Relaxed structures: Pm-3m ScAl3(110) on P-4m2 AlInAs2(112) [zincblende (110)]

2 cells of ScAl3(110) on 1 of AlInAs2(112), with [1-10] along [1-10]; the film is strained by +1.9% and +1.5% in the plane and −0.5% along its normal. The learned potential PET-MAD placed the film on the substrate, for up to three pairs of terminations. DFT then relaxed up to 6 Å on each side of the interface, with the rest of the substrate held and the rest of the film rigid, and the same atoms of each slab alone.

The interface (35 Al, 22 As, 11 In and 8 Sc atoms), relaxed in r2SCAN+rVV10:
76
Lattice="5.8546 0 0 0 8.3105 0 0 0 48" pbc="T T F"
As 4.309 1.824 7.335
As 4.106 6.201 7.509
In 5.434 4.046 8.096
Al 5.421 8.14 8.141
In 2.947 1.926 9.612
Al 2.928 6.101 9.665
As 1.459 8.08 9.659
As 1.482 4.103 9.852
As 4.375 6.022 11.7
Al 5.842 4.028 11.83
In 5.83 8.201 11.835
As 4.35 2.053 11.868
As 1.464 3.958 13.794
Al 2.927 1.97 13.883
In 2.927 6.125 13.883
As 1.464 8.292 13.972
As 4.391 1.895 15.872
In 0 4.063 15.961
As 4.391 6.23 16.05
Al 0 8.218 15.961
As 1.464 8.144 17.949
In 2.927 2.001 18.038
Al 2.927 6.156 18.038
As 1.464 4.168 18.128
As 4.391 6.081 20.027
Al 0 4.093 20.116
In 0 8.249 20.116
As 4.391 2.106 20.205
As 1.464 4.019 22.105
Al 2.927 2.031 22.194
In 2.927 6.187 22.194
As 1.464 0.043 22.283
As 4.372 1.953 24.191
Al 5.829 8.278 24.243
In 5.851 4.106 24.263
As 4.396 6.277 24.361
As 1.504 8.191 26.178
In 2.963 2.054 26.408
As 1.495 4.228 26.41
Al 2.963 6.208 26.376
Al 0.027 4.194 28.359
In 0.19 8.214 28.374
As 4.236 6.151 28.478
As 4.408 2.125 28.572
Sc 3.888 0.004 30.547
Sc 3.863 4.163 30.558
Al 0.94 4.182 30.84
Al 0.989 8.297 30.92
Al 2.396 2.086 32.122
Al 2.405 6.235 32.14
Al 5.304 2.083 32.16
Al 5.299 6.239 32.167
Al 3.849 0.008 33.593
Al 3.847 4.158 33.594
Sc 0.917 0.006 33.673
Sc 0.917 4.158 33.651
Al 2.403 2.084 35.005
Al 5.288 2.085 35.012
Al 2.403 6.236 35.008
Al 5.288 6.236 35.012
Al 0.919 0.007 36.486
Sc 3.845 0.005 36.504
Al 0.919 4.162 36.486
Sc 3.845 4.16 36.504
Al 2.389 2.083 37.937
Al 5.301 2.083 37.939
Al 2.389 6.239 37.937
Al 5.301 6.239 37.939
Sc 0.917 0.006 39.331
Sc 0.917 4.161 39.331
Al 3.845 0.008 39.564
Al 3.845 4.163 39.564
Al 2.449 2.086 40.718
Al 5.241 2.087 40.715
Al 2.449 6.241 40.718
Al 5.241 6.242 40.715

The strained slab of Pm-3m ScAl3(110) alone (24 Al and 8 Sc atoms), relaxed in r2SCAN+rVV10:
32
Lattice="5.8546 0 0 0 8.3105 0 0 0 23.04" pbc="T T F"
Al 0.919 0.009 6.53
Sc 3.846 0.008 6.535
Al 0.919 4.164 6.53
Sc 3.846 4.164 6.535
Al 2.373 2.086 7.904
Al 5.32 2.086 7.904
Al 2.373 6.241 7.905
Al 5.32 6.241 7.905
Sc 0.919 0.008 9.438
Al 3.847 0.008 9.404
Sc 0.919 4.163 9.438
Al 3.847 4.163 9.404
Al 2.397 2.085 10.806
Al 5.296 2.085 10.806
Al 2.397 6.24 10.806
Al 5.296 6.24 10.807
Al 0.921 0.008 12.276
Sc 3.846 0.006 12.294
Al 0.921 4.163 12.276
Sc 3.846 4.162 12.294
Al 2.391 2.085 13.727
Al 5.302 2.085 13.729
Al 2.391 6.24 13.727
Al 5.302 6.24 13.729
Sc 0.918 0.007 15.121
Sc 0.918 4.163 15.121
Al 3.847 0.009 15.354
Al 3.847 4.165 15.354
Al 2.451 2.087 16.508
Al 5.243 2.088 16.505
Al 2.451 6.243 16.508
Al 5.243 6.244 16.505

The interface (35 Al, 22 As, 11 In and 8 Sc atoms), relaxed in r2SCAN+rVV10:
76
Lattice="5.8546 0 0 0 8.3105 0 0 0 46.08" pbc="T T F"
As 4.309 1.824 6.536
As 4.106 6.201 6.711
In 5.434 4.046 7.298
Al 5.421 8.14 7.343
In 2.947 1.926 8.814
Al 2.928 6.101 8.867
As 1.459 8.08 8.861
As 1.482 4.103 9.054
As 4.375 6.022 10.902
Al 5.842 4.028 11.032
In 5.83 8.201 11.037
As 4.35 2.053 11.07
As 1.464 3.958 12.996
Al 2.927 1.97 13.085
In 2.927 6.125 13.085
As 1.464 8.292 13.174
As 4.391 1.895 15.074
In 0 4.063 15.163
Al 0 8.218 15.163
As 4.391 6.23 15.252
In 2.927 2.001 17.24
Al 2.927 6.156 17.24
As 1.464 8.144 17.151
As 1.464 4.168 17.329
As 4.391 6.081 19.229
Al 0 4.093 19.318
In 0 8.249 19.318
As 4.391 2.106 19.407
As 1.464 4.019 21.306
Al 2.927 2.031 21.396
In 2.927 6.187 21.396
As 1.464 0.043 21.485
As 4.42 1.965 23.346
In 0.046 4.121 23.526
As 4.411 6.269 23.535
Al 5.844 8.267 23.474
In 2.858 2.041 25.415
Al 2.924 6.21 25.479
As 1.433 8.167 25.476
As 1.461 4.235 25.748
As 4.315 6.157 27.505
As 4.402 2.145 27.55
Al 0.073 4.169 27.876
In 0.346 8.282 27.88
Al 2.751 2.093 29.485
Al 2.737 6.199 29.479
Al 5.73 2.09 29.702
Al 5.678 6.201 29.702
Al 4.153 4.148 30.876
Sc 1.262 4.155 30.915
Sc 1.289 8.292 30.923
Al 4.171 8.299 30.867
Al 2.785 2.067 32.328
Al 2.785 6.224 32.331
Al 5.698 2.064 32.401
Al 5.699 6.228 32.407
Al 1.301 4.147 33.797
Sc 4.235 4.146 33.811
Al 1.3 8.3 33.8
Sc 4.235 8.302 33.808
Al 2.774 2.068 35.277
Al 5.687 2.069 35.277
Al 2.774 6.223 35.277
Al 5.687 6.224 35.277
Sc 1.3 4.146 36.648
Sc 1.3 8.302 36.648
Al 4.231 4.149 36.712
Al 4.231 8.305 36.712
Al 2.749 2.071 38.204
Al 5.712 2.07 38.205
Al 2.749 6.226 38.204
Al 5.712 6.226 38.205
Al 1.304 4.149 39.555
Sc 4.228 4.149 39.578
Al 1.304 8.304 39.555
Sc 4.228 8.304 39.578

The strained slab of Pm-3m ScAl3(110) alone (24 Al and 8 Sc atoms), relaxed in r2SCAN+rVV10:
32
Lattice="5.8546 0 0 0 8.3105 0 0 0 23.04" pbc="T T F"
Al 2.833 2.071 6.53
Al 5.639 2.071 6.531
Al 2.834 6.226 6.531
Al 5.64 6.226 6.53
Al 4.237 4.148 7.683
Al 4.237 8.304 7.682
Sc 1.31 4.148 7.897
Sc 1.31 8.303 7.897
Al 2.785 2.07 9.301
Al 5.689 2.07 9.3
Al 2.786 6.226 9.3
Al 5.689 6.226 9.3
Al 1.31 4.147 10.73
Sc 4.238 4.148 10.741
Al 1.31 8.303 10.729
Sc 4.238 8.303 10.741
Al 2.782 2.069 12.207
Al 5.695 2.07 12.208
Al 2.782 6.224 12.207
Al 5.695 6.225 12.208
Sc 1.308 4.147 13.578
Al 4.238 4.15 13.643
Sc 1.308 8.302 13.578
Al 4.238 8.306 13.643
Al 2.757 2.072 15.134
Al 5.72 2.071 15.135
Al 2.757 6.227 15.134
Al 5.72 6.226 15.135
Al 1.312 4.15 16.485
Sc 4.236 4.149 16.508
Al 1.312 8.305 16.485
Sc 4.236 8.305 16.508
